Relaxed structures from a DFT study of gaseous Y(OH); name: hydroxoyttrium

They can include metastable forms and fragments. An ion may have rearranged or come apart. Learned potentials proposed many of the starting structures.

The neutral form of Y(OH) (1 H, 1 O and 1 Y atoms, singlet), relaxed in ωB97X-D3(BJ):
3
pbc="F F F"
Y 0.659 1.376 -0.546
O -0.136 -0.282 0.114
H -0.523 -1.094 0.432

The cation of Y(OH) (1 H, 1 O and 1 Y atoms, charge +1, doublet), relaxed in ωB97X-D3(BJ):
3
pbc="F F F"
Y 0.66 1.34 -0.533
O -0.13 -0.264 0.106
H -0.53 -1.076 0.426
